Relaxed structures: Cmc21 ZrGeTe4(010) on I41/a SrMoO4(001)

2 cells of ZrGeTe4(010) on 3 of SrMoO4(001), with [100] along [110]; the film is strained by +3.1% and −4.6% in the plane and +1.0% along its normal. The learned potential PET-MAD placed the film on the substrate, for up to three pairs of terminations. DFT then relaxed up to 6 Å on each side of the interface, with the rest of the substrate held and the rest of the film rigid, and the same atoms of each slab alone.

The interface (12 Ge, 21 Mo, 84 O, 21 Sr, 48 Te and 12 Zr atoms), relaxed in r2SCAN+rVV10:
198
Lattice="5.3917 5.3917 0 -10.7834 5.3917 0 0 0 60.48" pbc="T T F"
O -0.838 1.185 7.448
O -4.559 4.214 7.446
O 0.833 4.214 7.446
O -6.23 6.576 7.448
O -0.838 6.576 7.448
O -4.559 9.606 7.446
Mo -0.003 0.002 8.435
Sr -2.7 2.696 8.416
Sr 2.691 2.696 8.416
Mo -5.395 5.394 8.435
Mo -0.003 5.394 8.435
Sr -2.7 8.088 8.416
O -6.684 4.542 9.355
O -1.292 4.542 9.355
O 4.1 4.542 9.355
O -9.496 6.241 9.356
O -4.104 6.241 9.356
O 1.288 6.241 9.356
O -1.272 1.903 10.374
O -4.122 3.488 10.375
O 1.27 3.488 10.375
O -6.663 7.295 10.374
O -1.272 7.295 10.374
O -4.122 8.88 10.375
Mo -0.001 2.695 11.333
Sr -8.09 5.392 11.341
Sr -2.698 5.392 11.341
Sr 2.694 5.392 11.341
Mo -5.393 8.087 11.333
Mo -0.001 8.087 11.333
O 0.76 1.437 12.321
O -6.153 3.954 12.32
O -0.762 3.954 12.32
O -4.631 6.829 12.321
O 0.76 6.829 12.321
O -6.153 9.346 12.32
O -1.934 1.424 13.342
O -3.457 3.968 13.342
O 1.934 3.968 13.342
O -7.326 6.816 13.342
O -1.934 6.816 13.342
O -3.457 9.359 13.342
Sr 0 0 14.323
Mo -2.696 2.696 14.323
Mo 2.696 2.696 14.323
Sr -5.392 5.392 14.323
Sr 0 5.392 14.323
Mo -2.696 8.088 14.323
O 1.424 1.935 15.303
O -6.816 3.457 15.303
O -1.424 3.457 15.303
O -3.968 7.326 15.303
O 1.424 7.326 15.303
O -6.816 8.849 15.303
O -1.424 0.761 16.316
O -3.968 4.63 16.316
O 1.424 4.63 16.316
O -6.816 6.153 16.316
O -1.424 6.153 16.316
O -3.968 10.022 16.316
Sr -5.392 2.696 17.296
Sr 0 2.696 17.296
Mo -8.087 5.392 17.296
Mo -2.696 5.392 17.296
Mo 2.696 5.392 17.296
Sr -5.392 8.088 17.296
O -7.326 4.12 18.276
O -1.935 4.12 18.276
O 3.457 4.12 18.276
O -8.849 6.663 18.276
O -3.457 6.663 18.276
O 1.934 6.663 18.276
O -0.761 1.272 19.289
O -4.63 4.12 19.289
O 0.761 4.12 19.289
O -6.153 6.663 19.289
O -0.761 6.663 19.289
O -4.63 9.512 19.289
Mo 0 0 20.269
Sr -2.696 2.696 20.269
Sr 2.696 2.696 20.269
Mo -5.392 5.392 20.269
Mo 0 5.392 20.269
Sr -2.696 8.088 20.269
O -6.663 4.63 21.249
O -1.272 4.63 21.249
O 4.12 4.63 21.249
O -9.512 6.153 21.249
O -4.12 6.153 21.249
O 1.272 6.153 21.249
O -1.252 1.921 22.258
O 1.248 3.448 22.268
O -4.136 3.456 22.279
O -6.636 7.335 22.271
O -1.253 7.326 22.279
O -4.136 8.859 22.261
Sr -8.073 5.407 23.235
Sr -2.696 5.389 23.243
Sr 2.691 5.371 23.232
Mo -0.003 2.68 23.257
Mo -5.381 8.098 23.262
Mo 0.003 8.085 23.271
O 0.804 1.422 24.22
O -6.182 3.962 24.235
O -0.805 3.951 24.216
O -4.582 6.824 24.219
O 0.805 6.816 24.231
O -6.189 9.356 24.225
O -1.815 1.393 25.149
O -3.564 9.387 25.146
O -3.537 3.961 25.23
O 1.849 3.977 25.219
O -7.228 6.797 25.225
O -1.842 6.806 25.22
Mo -2.68 2.642 26.101
Mo -8.08 8.085 26.148
Mo -2.696 8.131 26.091
Sr -5.364 5.425 26.186
Sr -0.014 5.353 26.154
Sr -5.383 10.778 26.181
O 1.524 1.863 27.143
O -1.494 3.428 27.126
O -6.945 3.622 27.087
O 1.574 7.142 27.1
O -3.882 7.352 27.116
O -6.903 8.916 27.144
Te -3.978 4.08 29.257
Te -1.173 6.646 29.348
Te -2.946 8.437 30.436
Te -5.686 5.79 30.515
Te -0.662 3.454 30.84
Te 2.042 6.163 30.84
Zr -5.555 2.951 31.46
Zr -2.858 5.657 31.472
Te -8.962 6.365 32.462
Te -6.263 9.066 32.462
Ge 0.97 4.526 32.641
Ge -1.724 1.831 32.659
Ge -7.137 4.529 33.299
Ge -4.434 7.238 33.301
Te -3.563 3.656 33.522
Te -0.858 6.35 33.53
Zr -0.148 0.257 34.547
Zr 2.545 2.956 34.539
Te -6.072 6.169 35.097
Te -3.376 8.865 35.097
Te -0.273 3.075 35.456
Te 2.423 5.771 35.456
Te -9.349 6.771 36.773
Te -6.653 9.467 36.773
Te -5.3 2.731 37.361
Te -2.604 5.427 37.361
Te -7.025 4.416 38.677
Te -4.329 7.112 38.677
Te -2.022 2.128 39.039
Te 0.673 4.824 39.039
Zr -4.189 4.304 39.588
Zr -1.493 7 39.588
Te -7.62 7.725 40.679
Te -4.924 10.421 40.679
Ge -0.393 3.187 40.843
Ge 2.303 5.883 40.843
Ge -5.795 5.88 41.504
Ge -3.099 8.576 41.504
Te -2.225 5.031 41.666
Te 0.47 7.727 41.666
Zr 1.203 1.609 42.756
Zr 3.899 4.305 42.756
Te -7.42 4.821 43.308
Te -4.724 7.517 43.308
Te -1.621 1.728 43.667
Te 1.075 4.423 43.667
Te -10.697 5.423 44.984
Te -8.001 8.119 44.984
Te -3.952 4.079 45.572
Te -1.256 6.775 45.572
Te -5.677 5.764 46.888
Te -2.981 8.46 46.888
Te -0.674 3.476 47.25
Te 2.021 6.171 47.25
Zr -5.536 2.956 47.799
Zr -2.84 5.652 47.799
Te -8.946 6.362 48.832
Te -6.25 9.058 48.832
Ge -1.727 1.833 49.036
Ge 0.969 4.529 49.036
Ge -7.118 4.528 49.69
Ge -4.422 7.224 49.69
Te -3.554 3.668 49.87
Te -0.858 6.364 49.87
Zr -0.155 0.265 50.903
Zr 2.541 2.961 50.903
Te -6.047 6.154 51.49
Te -3.351 8.85 51.49
Te -0.275 3.072 51.849
Te 2.421 5.768 51.849
Te -9.313 6.733 53.076
Te -6.617 9.429 53.076

The strained slab of Cmc21 ZrGeTe4(010) alone (12 Ge, 48 Te and 12 Zr atoms), relaxed in r2SCAN+rVV10:
72
Lattice="5.3917 5.3917 0 -10.7834 5.3917 0 0 0 38.4" pbc="T T F"
Te -3.921 4.019 7.276
Te -1.226 6.715 7.276
Te -5.651 5.749 8.492
Te -2.955 8.445 8.492
Te -0.66 3.461 8.879
Te 2.036 6.157 8.879
Zr -5.542 2.946 9.473
Zr -2.846 5.641 9.473
Te -8.956 6.36 10.485
Te -6.26 9.056 10.485
Ge -1.718 1.823 10.681
Ge 0.978 4.519 10.681
Ge -7.124 4.524 11.32
Ge -4.428 7.219 11.32
Te -3.554 3.652 11.54
Te -0.859 6.347 11.54
Zr -0.145 0.252 12.561
Zr 2.551 2.947 12.56
Te -6.066 6.16 13.117
Te -3.371 8.856 13.117
Te -0.267 3.066 13.476
Te 2.429 5.762 13.476
Te -9.343 6.762 14.793
Te -6.647 9.458 14.793
Te -5.294 2.722 15.381
Te -2.598 5.418 15.381
Te -7.019 4.407 16.697
Te -4.323 7.103 16.697
Te -2.017 2.119 17.059
Te 0.679 4.815 17.059
Zr -4.183 4.295 17.608
Zr -1.487 6.991 17.608
Te -7.614 7.716 18.699
Te -4.918 10.412 18.699
Ge -0.387 3.178 18.862
Ge 2.309 5.874 18.862
Ge -5.789 5.871 19.524
Ge -3.093 8.567 19.524
Te -2.22 5.022 19.686
Te 0.476 7.718 19.686
Zr 1.209 1.6 20.776
Zr 3.905 4.296 20.776
Te -7.414 4.812 21.328
Te -4.718 7.508 21.328
Te -1.615 1.718 21.686
Te 1.081 4.414 21.686
Te -10.691 5.414 23.003
Te -7.995 8.11 23.003
Te -3.946 4.07 23.592
Te -1.25 6.766 23.592
Te -5.671 5.755 24.908
Te -2.975 8.451 24.908
Te -0.669 3.467 25.269
Te 2.027 6.162 25.269
Zr -5.531 2.947 25.818
Zr -2.835 5.643 25.818
Te -8.94 6.353 26.852
Te -6.245 9.049 26.852
Ge -1.721 1.825 27.055
Ge 0.975 4.52 27.055
Ge -7.112 4.519 27.71
Ge -4.416 7.215 27.71
Te -3.548 3.659 27.889
Te -0.852 6.355 27.889
Zr -0.149 0.256 28.923
Zr 2.546 2.952 28.923
Te -6.041 6.145 29.509
Te -3.345 8.841 29.509
Te -0.269 3.063 29.869
Te 2.426 5.759 29.869
Te -9.307 6.724 31.096
Te -6.611 9.42 31.096
